Relaxed crystal structures

HfZrP (Pnma), relaxed in r2SCAN:
{"group": "Pnma", "cell": {"a": 7.082, "b": 3.563, "c": 8.765}, "sites": [["Hf", "4c", 0.1497, 0.25, 0.0613], ["Zr", "4c", 0.0143, 0.25, 0.674], ["P", "4c", 0.2775, 0.25, 0.3498]]}

HfZr3N4 (R-3m), relaxed in revTPSS:
{"group": "R-3m", "cell": {"a": 3.227, "c": 31.699}, "sites": [["Hf", "3a", 0, 0, 0], ["Zr", "3b", 0, 0, 0.5], ["Zr", "6c", 0, 0, 0.2501], ["N", "6c", 0, 0, 0.1251], ["N", "6c", 0, 0, 0.3732]]}

HfZr3N4 (P-3m1), relaxed in revTPSS:
{"group": "P-3m1", "cell": {"a": 3.199, "c": 10.759}, "sites": [["Hf", "1a", 0, 0, 0], ["Zr", "1b", 0, 0, 0.5], ["Zr", "2d", "1/3", "2/3", 0.7505], ["N", "2d", "1/3", "2/3", 0.1163], ["N", "2d", "1/3", "2/3", 0.3794]]}
